Relaxed structures: amorphous Si53Al19Y18Zr10 oxide

A learned potential made each cell by melting and quenching, and DFT then relaxed it at 0 K.

A cell of the glass, with its volume free (Al7O65Si19Y7Zr3), relaxed in r2SCAN+rVV10:
101
Lattice="11.0795 0 0 0 11.0795 0 0 0 11.0795" pbc="T T T"
Si 8.446 8.896 0.115
O 6.519 2.318 0.164
Zr 5.784 4.441 0.223
O 5.309 8.549 0.206
O 9.156 1.74 0.325
O 1.673 7.004 0.429
O 9.509 10.114 0.478
Y 8.904 5.764 0.827
Y 3.116 8.766 0.768
Si 7.869 2.239 1.129
O 6.313 6.244 1.145
O 0.821 0.709 1.28
O 2.536 4.564 1.4
Si 6.06 7.827 1.462
O 7.584 8.49 1.474
O 10.844 5.142 1.69
O 4.941 3.697 1.82
O 8.245 3.691 1.789
Al 1.382 5.823 1.771
O 1.564 9.273 2.196
O 7.545 1.127 2.285
O 2.842 2.07 2.397
Si 3.417 3.624 2.359
Y 10.685 10.197 2.47
Si 1.327 1.596 2.609
O 4.939 8.174 2.594
O 0.219 2.688 2.929
O 8.884 6.027 3
O 1.861 6.882 3.106
Zr 9.917 4.108 3.247
Si 1.628 8.383 3.59
O 1.105 0.468 3.774
Si 8.079 1.031 3.809
O 3.284 4.139 3.863
O 9.289 10.949 4
O 8.899 2.414 4.134
O 0.127 8.736 4.176
O 6.699 6.061 4.347
Al 4.512 8.291 4.339
Si 8.257 6.416 4.425
O 0.224 4.986 4.472
O 2.867 9.052 4.453
O 6.88 0.554 4.748
O 8.592 7.925 4.837
O 4.313 6.749 5.065
O 5.694 9.307 5.056
O 3.775 1.961 5.335
Si 3.757 3.56 5.304
Y 10.476 1.305 5.405
O 9.031 5.316 5.427
Si 5.527 5.8 5.448
Y 2.562 0.276 5.553
O 5.215 4.224 5.567
Si 10.646 5.505 5.83
Si 6.499 10.461 5.807
Zr 9.94 8.959 5.885
O 1.156 2.186 6.091
O 0.374 10.457 6.316
O 2.73 4.256 6.372
O 10.705 7.046 6.424
O 7.874 9.949 6.603
O 8.837 1.516 6.669
O 5.477 0.082 6.864
O 6.141 6.251 6.865
Si 1.456 3.491 7.015
O 0.137 4.551 7.041
O 3.024 10.53 7.601
O 8.046 7.702 8.011
Si 8.293 1.704 8.129
O 8.262 5.236 8.136
Si 7.09 6.404 8.107
O 10.019 9.153 8.069
Si 4.597 10.62 8.128
Al 8.224 9.538 8.329
O 6.8 2.181 8.435
O 1.823 2.908 8.436
O 5.196 9.155 8.423
Y 1.075 9.86 8.453
Y 10.119 6.915 8.696
O 8.631 0.273 8.949
O 9.262 2.816 8.869
O 1.109 7.606 9.009
Si 8.832 4.272 9.347
O 4.729 0.55 9.377
O 6.133 6.478 9.428
Al 5.196 7.954 9.628
Al 5.625 1.982 9.684
O 2.308 5.167 9.686
O 0.226 0.457 9.829
Al 2.717 3.467 9.798
O 4.565 3.467 9.932
Si 2.119 6.708 9.943
O 3.506 7.553 9.908
O 10.049 5.112 9.982
O 7.54 9.329 9.963
Al 9.633 0.453 10.407
O 7.657 4.456 10.461
O 2.273 10.35 10.589
Si 1.526 0.704 10.84
O 2.33 2.058 10.778
O 9.353 7.614 10.789

A cell of the glass, with its volume free (Al6O64Si19Y6Zr4), relaxed in r2SCAN+rVV10:
99
Lattice="10.944 0 0 0 10.944 0 0 0 10.944" pbc="T T T"
Y 1.515 5.787 0.019
O 8.379 5.007 0.146
Si 3.59 8.485 0.117
Si 5.902 2.876 0.473
O 5.154 8.357 0.519
Si 1.616 10.728 0.5
O 1.763 1.46 0.582
O 3.028 9.949 0.611
O 4.636 1.98 0.735
Al 0.189 2.388 0.818
O 8.701 0.34 1.048
O 3.003 7.216 0.959
Si 6.267 9.336 1.155
Al 3.108 2.564 1.31
O 2.946 4.336 1.354
Si 8.844 5.339 1.621
Y 9.592 9.061 1.62
O 0.64 10.19 1.658
O 6.358 3.611 1.817
O 9.755 6.71 1.768
O 5.594 10.491 2.021
O 7.39 8.549 2.059
O 10.555 1.729 2.335
O 9.698 4.152 2.359
O 1.148 6.044 2.398
Si 9.162 0.931 2.559
O 7.668 5.671 2.727
Zr 3.171 5.942 2.78
O 2.749 2.052 2.947
Si 6.333 4.733 2.918
O 5.243 5.91 2.927
O 7.966 1.783 3.131
Si 10.842 6.744 3.101
O 9.477 10.509 3.339
O 10.827 8.295 3.403
Al 4.767 10.584 3.553
O 0.85 3.627 3.934
Si 10.3 4.144 3.914
Y 0.782 10.357 3.919
Y 6.568 7.605 3.98
O 3.056 10.186 3.969
Si 2.348 3.02 4.17
O 3.343 4.347 4.198
O 3.042 7.367 4.203
O 6.463 3.909 4.307
O 10.265 5.759 4.271
O 5.017 8.968 4.331
O 5.475 0.904 4.507
Al 7.715 2.703 4.537
O 9.367 3.285 4.946
Si 3.337 8.802 4.988
O 2.336 2.218 5.537
O 6.096 6.174 5.633
O 1.679 9.111 5.632
Y 4.868 4.308 5.94
O 7.405 8.467 5.853
O 0.287 0.253 5.984
Si 5.853 1.176 6.046
O 7.303 2.014 6.076
O 3.927 8.74 6.577
O 8.797 10.711 6.59
O 4.764 2.144 6.724
Si 7.514 9.839 6.727
Si 1.166 10.108 6.846
O 6.143 10.706 6.8
Y 9.688 1.677 6.878
O 2.992 4.349 7.143
Zr 6.716 6.999 7.311
Zr 2.617 1.961 7.537
O 2.425 6.928 7.553
O 2.354 10.905 7.596
O 0.271 9.2 7.901
O 0.605 2.342 8.048
O 5.842 4.575 7.975
Si 3.657 7.929 7.964
Si 2.237 5.415 8.093
O 7.514 9.024 8.218
O 5.067 7.202 8.289
O 8.074 6.15 8.439
O 9.138 3.433 8.496
O 0.747 5.072 8.607
O 3.548 2.654 9.129
Al 10.852 3.547 9.147
Al 4.437 4.15 9.11
Zr 7.593 4.471 9.246
O 8.403 0.379 9.265
O 3.313 8.555 9.44
O 3.178 5.374 9.471
Si 0.188 9.011 9.509
Si 8.103 9.738 9.539
O 9.507 9.083 10.053
O 0.838 10.407 10.061
O 0.662 7.707 10.274
O 5.688 4.105 10.375
O 9.968 1.979 10.515
Si 8.558 1.261 10.632
O 7.257 2.218 10.73
O 7.063 9.752 10.734
O 0.453 3.869 10.867

A cell of the glass, with its volume free (Al7O65Si19Y7Zr3), relaxed in r2SCAN+rVV10:
101
Lattice="10.9996 0 0 0 10.9996 0 0 0 10.9996" pbc="T T T"
Si 4.651 0.713 0.447
Zr 6.71 4.621 0.393
Si 9.088 9.419 0.352
O 3.312 10.803 0.424
O 4.77 5.405 0.543
O 2.133 3.199 0.614
Si 3.184 9.197 0.632
Y 10.523 6.017 0.774
O 4.769 8.583 0.863
O 4.51 2.203 1.013
O 10.313 8.54 0.951
O 8.533 5.114 1.216
O 7.938 9.525 1.504
O 5.692 0.09 1.563
Al 6.162 9.426 1.623
O 2.1 9.069 1.799
Al 2.995 2.68 1.994
Si 4.204 5.377 2.106
Al 0.488 8.712 2.231
O 0.51 4.702 2.281
O 2.794 6.138 2.282
O 6.905 3.782 2.38
O 4.055 3.92 2.77
Si 8.27 4.638 2.797
O 5.434 6.171 2.827
O 0.435 7.088 2.775
Y 5.737 1.939 3.048
Si 1.402 5.833 3.076
O 3.548 1.302 3.196
O 6.331 8.693 3.214
O 1.556 2.588 3.325
O 8.102 6.127 3.454
O 9.383 3.785 3.582
O 10.646 9.562 3.584
O 7.503 0.704 3.714
Al 0.211 3.725 3.794
Si 5.534 7.415 3.836
Y 8.303 9.618 3.927
O 4.001 7.889 4.006
Si 2.34 1.498 4.272
O 1.333 0.248 4.493
O 1.366 5.18 4.54
Si 0.646 9.865 4.839
O 1.703 8.625 5.001
Si 7.99 6.33 5.103
O 6.274 7.07 5.238
Si 3.319 8.691 5.21
Si 7.332 1.019 5.349
O 6.003 2.009 5.329
O 8.535 7.955 5.296
O 3.817 10.192 5.305
O 0.05 3.139 5.451
O 7.336 4.803 5.495
O 2.905 1.887 5.75
O 9.478 5.807 5.769
O 7.247 10.437 5.838
O 8.6 1.782 5.936
Zr 9.195 3.724 6.218
O 10.823 9.8 6.254
O 3.632 5.064 6.429
O 3.867 7.872 6.539
Al 3.464 0.374 6.581
Y 5.682 3.916 6.692
Y 1.497 4.145 6.749
Y 10.1 7.456 6.994
Y 6.282 8.817 7.027
Si 4.014 6.375 7.258
O 2.029 10.835 7.414
O 4.899 10.924 7.496
O 10.371 4.136 7.738
O 0.827 6.237 7.737
Si 0.628 10.179 7.719
O 7.669 3.621 7.802
O 5.491 6.182 7.886
O 7.989 7.606 7.871
O 4.802 2.483 8.067
O 7.08 1.139 8.376
O 0.7 8.717 8.405
O 10.537 0.068 8.471
Si 5.452 1.082 8.483
O 3.23 6.63 8.661
Si 7.772 2.498 8.949
O 1.611 3.791 8.982
Al 0.051 5.132 9.078
Al 1.667 7.377 9.105
O 5.633 8.67 9.084
Si 8.159 7.148 9.419
O 9.208 2.066 9.482
O 9.49 6.24 9.464
Si 10.251 0.907 9.82
Zr 4.817 7.234 9.927
O 5.266 0.608 10.002
O 6.963 3.126 10.239
O 6.912 6.402 10.238
O 8.424 8.576 10.164
O 0.611 1.583 10.328
O 0.934 6.359 10.275
O 2.866 8.319 10.302
Si 1.102 3.161 10.408
O 10.77 4.111 10.606
O 9.619 10.879 10.921

A cell of the glass, with its volume free (Al7O62Si18Y5Zr4), relaxed in r2SCAN+rVV10:
96
Lattice="10.6537 0 0 0 10.6537 0 0 0 10.6537" pbc="T T T"
Si 3.844 0.844 0.344
O 5.426 0.549 0.403
O 8.506 6.235 0.474
O 7.618 9.74 0.545
O 2.221 7.79 0.582
O 4.82 8.223 0.603
Si 1.756 9.37 0.572
O 0.986 4.078 0.834
O 4.313 3.808 0.941
Si 7.092 5.738 1.12
Al 6.587 0.528 1.735
O 3.34 1.462 1.728
O 8.184 1.308 1.911
O 7.211 4.364 1.94
Y 8.552 8.211 1.874
O 6.646 7.025 1.954
O 1.558 9.998 2.004
O 0.154 1.846 2.231
Si 0.837 3.309 2.261
Al 4.024 2.917 2.44
Y 1.901 6.152 2.39
Al 4.973 8.029 2.364
O 4.009 6.458 2.537
O 5.892 2.074 2.67
O 0.245 7.77 2.729
O 6.473 9.67 2.744
O 9.792 10.075 2.719
Si 9.486 1.042 2.751
O 2.279 3.527 3.015
O 10.41 4.299 3.062
Si 0.562 9.317 3.052
Si 6.584 3.488 3.158
O 3.77 9.073 3.196
O 5.103 4.131 3.596
O 5.673 7.702 4.119
O 8.216 8.34 4.105
O 7.892 3.63 4.175
Si 6.694 8.967 4.213
Si 9.331 4.433 4.308
O 9.323 1.309 4.352
O 2.408 5.877 4.446
O 1.295 9.762 4.414
Zr 4.467 6.008 4.508
Al 3.14 10.003 4.45
O 9.261 5.969 4.657
O 3.712 0.972 4.856
O 6.409 10.001 5.409
O 10.173 3.572 5.5
O 6.418 5.551 5.61
Al 9.03 7.436 5.605
Si 9.974 1.938 5.692
Y 1.971 4.308 5.906
O 0.755 1.286 5.998
O 5.726 2.417 5.974
O 9.859 9.026 6.055
Si 4.43 1.471 6.205
O 4.036 4.778 6.165
O 2.905 9.454 6.247
O 4.905 7.457 6.501
O 7.533 7.881 6.475
Zr 0.927 9.951 6.509
Si 6.378 6.81 6.674
O 8.924 1.61 6.875
Y 7.931 10.133 6.868
O 3.317 2.45 7.048
Zr 5.783 4.112 7.008
O 1.435 5.972 7.016
O 9.478 6.482 7.261
O 4.789 0.427 7.364
Zr 4.512 9.122 7.574
Si 0.309 6.551 7.938
O 6.494 5.994 8.046
O 7.367 3.522 8.178
O 0.614 8.16 8.256
O 0.173 10.631 8.296
Al 8.528 2.255 8.509
Si 3.216 2.872 8.632
O 6.374 9.307 8.6
O 1.802 3.606 8.706
O 4.514 3.937 8.885
O 3.497 8.195 8.94
O 7.834 0.724 9.018
Y 8.384 5.359 9.027
O 8.816 9.02 8.999
Si 10.414 9.301 9.083
O 0.079 5.749 9.346
O 9.649 3.31 9.357
Si 7.484 9.904 9.632
O 3.471 1.752 9.692
Al 0.515 4.079 9.79
O 3.638 5.946 10.263
Si 4.678 4.721 10.377
Si 3.671 7.563 10.404
O 6.208 5.286 10.463
O 2.89 10.229 10.52
O 0.23 9.315 10.62

A cell of the glass, with its volume free (Al7O65Si19Y7Zr3), relaxed in r2SCAN+rVV10:
101
Lattice="11.0778 0 0 0 11.0778 0 0 0 11.0778" pbc="T T T"
O 7.771 4.692 0.053
O 3.024 5.228 0.12
O 9.4 2.754 0.156
Y 1.176 3.476 0.428
Si 6.323 5.26 0.443
O 6.368 10.825 0.598
O 0.071 9.195 0.704
O 9.529 0.315 0.939
Y 6.917 8.698 0.866
Si 9.72 9.809 0.925
O 5.302 4.201 1.145
Si 9.066 1.77 1.399
Si 3.773 4.715 1.464
O 6.295 6.571 1.486
O 0.106 4.914 1.554
O 1.318 1.411 1.667
O 7.516 1.925 1.771
Si 6.334 0.789 1.878
O 2.873 3.535 1.998
O 4.899 1.351 2.196
Al 0.911 8.977 2.219
O 8.828 9.122 2.187
O 2.584 9.451 2.163
O 5.151 8.569 2.276
O 3.922 5.954 2.463
O 10.019 1.945 2.743
O 0.656 7.34 2.731
Si 0.349 0.95 2.877
Si 0.237 5.794 2.894
Si 5.122 6.93 2.856
O 0.061 10.427 3.034
Si 3.803 9.17 3.105
Y 3.123 1.867 3.244
O 6.927 10.982 3.162
O 1.264 4.897 3.833
O 9.983 5.583 3.878
O 3.84 7.791 3.977
Al 9.066 9.205 4
O 6.041 6.424 4.085
O 4.059 10.448 4.076
O 0.996 1.643 4.204
Y 10.516 3.36 4.617
Si 7.375 0.36 4.663
O 7.833 8.103 4.692
O 7.604 1.912 4.945
O 3.557 3.768 4.877
O 10.401 8.517 4.889
O 8.768 10.653 5.007
O 4.357 1.489 5.332
Al 2.142 4.755 5.299
Si 6.566 7.318 5.353
O 1.965 8.802 5.399
Si 4.648 10.976 5.513
O 6.23 10.763 5.627
Al 3.418 7.844 5.726
Y 9.372 6.435 5.801
Si 0.488 8.935 5.95
Si 4.386 2.995 6.044
O 8.998 4.237 5.985
O 2.638 6.238 6.088
O 5.258 7.976 6.058
O 0.842 4.022 6.263
O 5.849 3.467 6.478
O 7.224 6.537 6.629
O 9.871 1.971 6.73
O 3.85 10.329 6.72
O 0.269 10.359 6.719
Zr 7.754 2.871 6.769
O 0.08 7.764 7.054
Zr 9.319 0.038 7.319
O 3.429 2.973 7.316
O 3.398 8.053 7.638
O 7.564 1.011 7.737
O 10.148 5.656 7.809
Al 2.612 6.485 7.848
Zr 10.686 3.621 7.883
O 8.382 9.334 8.043
Si 3.66 9.632 8.209
O 3.982 5.594 8.324
Y 5.693 7.169 8.319
Al 0.957 10.994 8.347
O 1.644 1.506 8.398
Si 10.962 6.892 8.442
Si 3.145 2.051 8.63
O 8.655 3.547 8.735
O 4.262 0.89 8.763
O 10.392 0.088 8.925
O 2.244 9.96 8.866
O 1.33 6.515 8.97
O 5.072 9.37 8.989
Y 6.208 0.441 9.435
O 9.983 7.666 9.449
Si 8.618 8.515 9.398
O 0.477 3.752 9.527
Al 3.989 4.723 9.815
O 3.324 3.092 9.868
O 7.258 7.726 9.856
O 5.565 5.596 10.121
O 6.89 2.328 10.187
Si 8.144 3.319 10.276
O 8.704 9.456 10.75

A cell of the glass, with its volume free (Al6O64Si19Y6Zr4), relaxed in r2SCAN+rVV10:
99
Lattice="11.0599 0 0 0 11.0599 0 0 0 11.0599" pbc="T T T"
Zr 10.275 5.411 0.141
O 8.643 2.292 0.199
O 5.143 8.374 0.319
O 4.519 2.709 0.359
O 2.287 7.099 0.467
Si 7.909 0.892 0.617
O 2.654 10.848 0.617
O 10.44 7.524 0.787
O 8.563 5.125 0.908
O 9.034 10.925 1.215
Y 3.264 8.708 1.536
Al 6.329 8.257 1.598
Si 4.522 3.555 1.724
O 8.041 8.34 1.687
O 6.914 1.078 1.863
O 0.191 5.062 1.924
O 3.982 5.06 1.876
Si 9.522 7.945 2.044
O 6.087 6.578 2.1
O 6.058 3.6 2.212
Y 2.127 0.664 2.555
O 0.067 0.772 2.571
Si 9.864 10.891 2.588
O 3.553 2.659 2.732
Y 7.638 5.234 2.784
O 10.304 9.241 2.796
O 5.531 9.338 2.757
Si 4.71 6.136 2.909
Al 6.646 2.203 3.103
O 9.533 6.65 3.129
O 2.029 9.683 3.122
O 3.766 7.35 3.162
Si 0.009 5.847 3.319
O 0.95 7.094 3.592
O 8.989 0.191 3.906
Al 0.8 8.771 3.9
O 7.836 3.208 3.984
O 5.447 5.386 4.165
Si 3.896 2.397 4.339
Si 5.86 9.18 4.331
O 5.459 1.901 4.367
O 10.977 4.831 4.597
O 3.041 1.084 4.672
O 6.847 8.02 4.813
O 6.626 10.637 4.815
Si 8.108 0.056 5.236
O 3.753 3.61 5.357
O 0.133 9.214 5.411
O 4.704 9.307 5.48
Si 7.849 3.086 5.624
Al 5.09 4.665 5.697
O 7.974 1.501 5.956
O 9.09 3.926 6.14
Y 4.627 0.253 6.213
Si 10.581 4.539 6.156
O 8.708 9.939 6.207
O 6.561 3.841 6.309
Si 10.278 9.595 6.633
O 10.469 5.949 6.944
O 0.399 3.513 7.039
Y 6.65 8.569 7.001
O 4.907 5.779 7.061
O 2.598 7.346 7.133
O 7.936 6.687 7.416
O 10.832 10.892 7.385
O 3.15 10.6 7.56
O 10.1 8.37 7.724
O 6.302 10.871 7.665
O 2.645 4.697 7.806
Si 3.421 6.108 7.756
Si 9.483 6.818 7.884
Al 3.144 8.853 7.869
O 4.806 8.362 8.196
Zr 6.728 5.019 8.427
Zr 1.341 3.524 8.779
Si 10.703 0.451 8.893
O 9.47 1.51 8.869
O 5.287 3.825 9.121
O 8.191 3.84 9.066
O 0.992 1.329 9.167
O 3.165 2.258 9.16
Si 6.294 10.611 9.289
O 3.658 6.479 9.382
O 6.866 9.07 9.373
O 2.192 9.159 9.372
O 9.695 6.611 9.464
Zr 2.817 0.109 9.668
O 6.381 6.365 9.698
Si 9.163 2.796 9.802
O 1.025 5.734 9.772
Al 5.535 7.878 9.752
O 4.781 10.904 9.803
Y 0.234 8.315 9.918
O 10.606 10.3 9.931
Si 4.075 3.305 9.98
O 10.589 3.616 10.057
O 7.244 0.391 10.305
Si 2.499 5.969 10.43
O 2.88 4.345 10.531
